Relaxed crystal structures

BaZnO2 (Cmcm), relaxed in r2SCAN+rVV10:
{"group": "Cmcm", "cell": {"a": 3.464, "b": 11.944, "c": 5.91}, "sites": [["Ba", "4c", 0, 0.3728, 0.25], ["Zn", "4c", 0, 0.1078, 0.25], ["O", "4a", 0, 0, 0], ["O", "4c", 0, 0.6917, 0.25]]}

CaZnO2 (Pnma), relaxed in r2SCAN+rVV10:
{"group": "Pnma", "cell": {"a": 5.545, "b": 3.174, "c": 10.667}, "sites": [["Ca", "4c", 0.1214, 0.25, 0.1419], ["Zn", "4c", 0.3771, 0.25, 0.8898], ["O", "4c", 0.1135, 0.25, 0.7456], ["O", "4c", 0.2443, 0.25, 0.4817]]}

MgZnO2 (I-42d), relaxed in r2SCAN+rVV10:
{"group": "I-42d", "cell": {"a": 4.529, "c": 9.139}, "sites": [["Zn", "4a", 0, 0, 0], ["Mg", "4b", 0, 0, 0.5], ["O", "8d", 0.2529, 0.25, 0.125]]}
